Relaxed point defects in HoPdSn (P-62m)

Each is one defect in a periodic cell, named by the atoms that it adds and removes. Nearby atoms may have rearranged, and its site needn't be the most stable one. Unless it was free, the lattice is the bulk crystal's, which may come from another functional.

One interstitial H atom (HHo6Pd6Sn6), relaxed in r2SCAN with the lattice free:
19
Lattice="3.7278 6.4567 0 3.7278 -6.4567 -0.0001 0 0.0001 -8.0197" pbc="T T T"
Ho 2.238 -3.841 -7.974
H 3.804 -2.117 -7.974
Pd 0.076 0.035 -7.974
Ho 3.094 0.1 -7.974
Ho 2.352 3.845 -7.974
Pd 3.804 -2.117 -6.054
Sn 1.035 -1.633 -5.957
Sn 5.608 0.038 -5.957
Sn 1.041 1.699 -5.957
Pd 3.804 2.187 -5.904
Ho 2.313 -3.773 -3.964
Pd 0.076 0.035 -3.964
Ho 3.115 0.002 -3.964
Ho 2.256 3.876 -3.964
Sn 1.035 -1.633 -1.971
Sn 5.608 0.038 -1.971
Sn 1.041 1.699 -1.97
Pd 3.804 2.187 -2.024
Pd 3.804 -2.117 -1.873
